Relaxed structures from a DFT study of H2 adsorbed on Ru/Si-terminated CsCl-type RuSi(110)

They can include metastable forms and reference structures, such as a clean host or a free molecule. Learned potentials proposed many of the starting structures, and made any amorphous part.

A slab (H2Ru32Si32), relaxed in rev-vdW-DF2 with the first 32 atoms held:
66
Lattice="10.1525 0 0 -3.3842 9.5719 0 0 0 20" pbc="T T F"
Ru 0.846 1.196 6
Si 3.384 1.196 6
Ru 5.922 1.196 6
Si 8.46 1.196 6
Si 0 3.59 6
Ru 2.538 3.59 6
Si 5.076 3.59 6
Ru 7.614 3.59 6
Ru -0.846 5.982 6
Si 1.692 5.982 6
Ru 4.23 5.982 6
Si 6.768 5.982 6
Si -1.692 8.375 6
Ru 0.846 8.375 6
Si 3.384 8.375 6
Ru 5.922 8.375 6
Si 0 0 8.072
Ru 2.538 0 8.072
Si 5.076 0 8.072
Ru 7.614 0 8.072
Ru -0.846 2.393 8.072
Si 1.692 2.393 8.072
Ru 4.23 2.393 8.072
Si 6.768 2.393 8.072
Si -1.692 4.786 8.072
Ru 0.846 4.786 8.072
Si 3.384 4.786 8.072
Ru 5.922 4.786 8.072
Ru -2.538 7.179 8.072
Si 0 7.179 8.072
Ru 2.538 7.179 8.072
Si 5.076 7.179 8.072
Ru 0.802 1.228 10.132
Ru 5.921 1.204 10.093
Ru 2.54 3.583 10.093
Ru 7.659 3.558 10.132
Ru -0.853 5.982 10.093
Ru 4.231 5.982 10.08
Ru 0.845 8.376 10.08
Ru 5.93 8.376 10.093
Si 3.389 1.195 10.182
Si 8.449 1.18 10.195
Si 0.011 3.606 10.195
Si 5.071 3.591 10.182
Si 1.695 5.986 10.172
Si 6.766 5.987 10.182
Si -1.69 8.371 10.182
Si 3.381 8.371 10.172
Ru 4.23 2.393 12.137
Ru 0.862 4.81 12.121
Ru 5.92 4.787 12.114
Ru -2.538 7.179 12.137
Ru 2.538 7.179 12.114
Ru 4.213 9.548 12.121
Ru -0.844 9.57 12.114
Si 1.716 2.401 12.231
Si 6.745 2.385 12.231
Si -1.693 4.811 12.231
Si 6.769 9.547 12.231
Ru -0.846 2.393 12.278
Si 3.399 4.799 12.288
Si 0.007 7.197 12.288
Si 5.069 7.161 12.289
Si 1.677 9.559 12.288
H -0.479 2.141 13.974
H 8.939 2.648 13.974

A slab (H2Ru32Si32), relaxed in rev-vdW-DF2 with the first 32 atoms held:
66
Lattice="10.1525 0 0 -3.3842 9.5719 0 0 0 20" pbc="T T F"
Ru 0.846 1.196 6
Si 3.384 1.196 6
Ru 5.922 1.196 6
Si 8.46 1.196 6
Si 0 3.59 6
Ru 2.538 3.59 6
Si 5.076 3.59 6
Ru 7.614 3.59 6
Ru -0.846 5.982 6
Si 1.692 5.982 6
Ru 4.23 5.982 6
Si 6.768 5.982 6
Si -1.692 8.375 6
Ru 0.846 8.375 6
Si 3.384 8.375 6
Ru 5.922 8.375 6
Si 0 0 8.072
Ru 2.538 0 8.072
Si 5.076 0 8.072
Ru 7.614 0 8.072
Ru -0.846 2.393 8.072
Si 1.692 2.393 8.072
Ru 4.23 2.393 8.072
Si 6.768 2.393 8.072
Si -1.692 4.786 8.072
Ru 0.846 4.786 8.072
Si 3.384 4.786 8.072
Ru 5.922 4.786 8.072
Ru -2.538 7.179 8.072
Si 0 7.179 8.072
Ru 2.538 7.179 8.072
Si 5.076 7.179 8.072
Ru 0.846 1.196 10.08
Ru 5.915 1.196 10.093
Ru 2.545 3.59 10.093
Ru 7.614 3.59 10.08
Ru -0.848 5.989 10.093
Ru 4.186 6.013 10.132
Ru 0.89 8.344 10.132
Ru 5.924 8.368 10.093
Si 3.381 1.201 10.182
Si 8.463 1.2 10.172
Si -0.002 3.586 10.172
Si 5.079 3.585 10.182
Si 1.681 5.966 10.195
Si 6.773 5.982 10.182
Si -1.697 8.376 10.182
Si 3.396 8.392 10.195
Ru 2.536 0.002 12.114
Ru 7.631 0.024 12.121
Ru -0.846 2.393 12.114
Ru 4.23 2.393 12.137
Ru 0.83 4.763 12.121
Ru 5.925 4.785 12.114
Ru -2.538 7.179 12.137
Si 5.076 0.026 12.232
Si 3.385 4.761 12.231
Si -0.024 7.171 12.231
Si 5.1 7.187 12.231
Si 0.015 0.013 12.288
Si 1.685 2.376 12.287
Si 6.775 2.411 12.287
Si 8.446 4.773 12.288
Ru 2.538 7.179 12.277
H 2.901 6.923 13.975
H 2.174 7.437 13.975
